Relaxed point defects in Mg4AgGaS6 (P3)

Each is one defect in a periodic cell, named by the atoms that it adds and removes. Nearby atoms may have rearranged, and its site needn't be the most stable one. Unless it was free, the lattice is the bulk crystal's, which may come from another functional.

Mg in place of one Ga atom (Ag8Ga7Mg33S48, charge -1), relaxed in r2SCAN:
96
Lattice="0 0 -12.8723 -6.9428 -12.0252 0 -13.8855 0 0" pbc="T T T"
Ag -13.884 -8.015 -12.869
Ag -6.947 -8.021 -12.869
Ag -10.413 -2.008 -12.868
Ag -3.469 -2.006 -12.861
Mg -17.353 -6.014 -12.833
Mg -10.412 -6.015 -12.821
Mg -13.881 0.001 -12.83
Mg -6.944 -0.003 -12.832
S -17.352 -10.024 -10.553
S -10.408 -10.019 -10.575
S -13.876 -4.014 -10.575
S -6.942 -4.014 -10.574
S -10.413 -6.015 -10.393
S -3.461 -5.988 -10.414
S -6.925 -0.023 -10.414
S -0.023 -0.005 -10.411
S -13.877 -8.004 -10.323
S -6.953 -8.017 -10.323
S -10.404 -2.015 -10.323
S -3.468 -2.003 -10.308
Mg -8.094 -10.01 -9.651
Mg -11.583 -8.029 -9.656
Mg -4.637 -8.004 -9.65
Mg -15.032 -6.021 -9.651
Mg -8.084 -6.022 -9.654
Mg -11.567 -3.992 -9.655
Mg -4.631 -3.994 -9.658
Mg -15.047 -2.02 -9.661
Mg -8.108 -2.013 -9.652
Mg -4.612 -0.002 -9.659
Mg -15.019 -10.019 -9.647
Mg -11.575 -0.018 -9.643
S -15.091 -10.147 -7.254
S -18.379 -8.007 -7.257
S -18.587 -11.932 -7.25
S -11.533 -11.859 -7.204
S -8.246 -10.126 -7.194
S -11.389 -8.113 -7.204
S -15.054 -5.841 -7.194
S -8.112 -5.817 -7.202
S -11.738 -4.129 -7.202
S -4.796 -4.065 -7.203
S -14.908 -2.128 -7.208
S -7.942 -2.088 -7.196
Mg -17.355 -10.028 -6.453
Ga -10.399 -10.027 -6.48
Ga -13.892 -4.026 -6.48
Ga -6.95 -4 -6.48
Mg -13.862 -12.005 -6.409
Ag -13.907 -8.061 -6.421
Ag -6.895 -8.025 -6.428
Mg -10.412 -6.021 -6.388
Mg -3.505 -6.009 -6.409
Ag -10.437 -1.995 -6.422
Ag -3.468 -2.009 -6.392
Mg -13.87 -0.038 -6.41
S -10.412 -10.025 -4.149
S -13.878 -4.016 -4.149
S -6.943 -4.016 -4.148
S -17.354 -10.024 -4.003
S -10.416 -6.016 -3.954
S -3.478 -6.004 -3.958
S -6.933 -0.005 -3.958
S -0.008 -0.012 -3.958
S -13.878 -8.02 -3.851
S -6.944 -8.014 -3.853
S -10.417 -2.011 -3.851
S -3.469 -2.006 -3.838
Mg -18.493 -12.008 -3.217
Mg -11.559 -12.021 -3.227
Mg -15.069 -10.015 -3.212
Mg -8.101 -10.015 -3.242
Mg -18.507 -8.049 -3.212
Mg -11.576 -8.037 -3.228
Mg -15.035 -6.019 -3.243
Mg -8.085 -6.016 -3.229
Mg -11.578 -3.998 -3.225
Mg -4.641 -4.002 -3.226
Mg -15.039 -2.025 -3.229
Mg -8.106 -2.017 -3.242
S -18.518 -11.84 -0.75
S -11.571 -11.834 -0.768
S -8.263 -10.125 -0.779
S -11.394 -8.111 -0.768
S -15.046 -5.822 -0.781
S -8.106 -5.818 -0.769
S -11.737 -4.115 -0.764
S -4.795 -4.106 -0.765
S -14.87 -2.1 -0.769
S -7.929 -2.098 -0.781
S -15.201 -10.12 -0.744
S -18.346 -8.107 -0.746
Ga -17.357 -10.024 0
Ga -10.408 -10.023 -0.027
Ga -13.888 -4.015 -0.027
Ga -6.946 -4.005 -0.026

One Ag vacancy (Ag7Ga8Mg32S48, charge -1), relaxed in r2SCAN:
95
Lattice="0 0 -12.8723 -6.9428 -12.0252 0 -13.8855 0 0" pbc="T T T"
Ag -13.891 -8.019 -12.87
Ag -10.413 -2.01 -12.866
Mg -6.955 -11.98 -12.844
Mg -10.371 -6.025 -12.844
Mg -3.505 -6.049 -12.846
Mg -6.94 -0.001 -12.824
S -17.348 -10.019 -10.59
S -10.414 -10.033 -10.592
S -13.886 -4.011 -10.584
S -6.953 -4.005 -10.592
S -6.943 -8.019 -10.416
S -17.357 -6.016 -10.404
S -10.417 -6.01 -10.402
S -6.944 -0.001 -10.387
S -0.007 -0.003 -10.402
S -13.883 -8.016 -10.302
S -10.418 -2.002 -10.3
S -3.474 -2.009 -10.303
Mg -18.506 -12.012 -9.687
Mg -11.552 -12.022 -9.673
Mg -15.058 -10.006 -9.672
Mg -8.081 -9.959 -9.718
Mg -11.565 -8.037 -9.688
Mg -4.694 -8.034 -9.721
Mg -8.058 -6.065 -9.723
Mg -15.038 -6.014 -9.676
Mg -11.576 -4.002 -9.674
Mg -4.651 -4.008 -9.692
Mg -8.107 -2.026 -9.672
Mg -1.164 -2.014 -9.676
S -18.518 -11.833 -7.222
S -11.577 -11.831 -7.211
S -15.209 -10.118 -7.208
S -8.271 -10.121 -7.238
S -18.341 -8.109 -7.243
S -11.406 -8.108 -7.222
S -15.052 -5.816 -7.213
S -8.109 -5.81 -7.244
S -11.739 -4.107 -7.209
S -4.797 -4.104 -7.223
S -14.874 -2.091 -7.212
S -7.932 -2.091 -7.21
Ga -17.366 -10.011 -6.478
Ga -10.407 -10.017 -6.477
Ag -6.947 -8.01 -6.462
Ga -13.89 -4.004 -6.47
Ga -6.95 -4.014 -6.478
Mg -13.886 -12.021 -6.396
Mg -6.946 -12.008 -6.404
Ag -13.888 -8.013 -6.429
Mg -10.404 -6.014 -6.405
Mg -3.486 -6.017 -6.407
Ag -10.416 -2.001 -6.426
Ag -3.477 -2.006 -6.43
S -17.358 -10.013 -4.151
S -10.403 -10.023 -4.15
S -6.948 -4.015 -4.151
S -13.884 -4.009 -4.143
S -13.888 -12.023 -3.968
S -6.948 -12.015 -3.972
S -10.41 -6.014 -3.974
S -3.482 -6.016 -3.975
S -13.884 -8.012 -3.87
S -6.943 -8.012 -3.914
S -10.416 -2 -3.868
S -3.472 -2.004 -3.871
Mg -18.507 -12.017 -3.229
Mg -11.556 -12.021 -3.227
Mg -15.052 -10.005 -3.224
Mg -8.096 -9.989 -3.182
Mg -11.571 -8.03 -3.228
Mg -4.655 -8.029 -3.187
Mg -15.045 -6.014 -3.231
Mg -8.081 -6.026 -3.188
Mg -11.569 -4.002 -3.227
Mg -4.641 -4.001 -3.227
Mg -8.105 -2.019 -3.226
Mg -1.162 -2.005 -3.23
S -18.511 -11.84 -0.778
S -11.586 -11.839 -0.777
S -15.196 -10.131 -0.774
S -8.263 -10.1 -0.76
S -18.36 -8.121 -0.767
S -11.41 -8.114 -0.778
S -15.059 -5.817 -0.776
S -8.092 -5.828 -0.767
S -11.735 -4.12 -0.772
S -4.795 -4.103 -0.776
S -14.866 -2.088 -0.775
S -7.93 -2.082 -0.777
Ga -17.365 -9.992 -0.056
Ga -10.382 -10.03 -0.058
Ga -6.97 -4.031 -0.058
Ga -13.888 -4.008 -0.045
Ag -3.473 -2.005 0.001
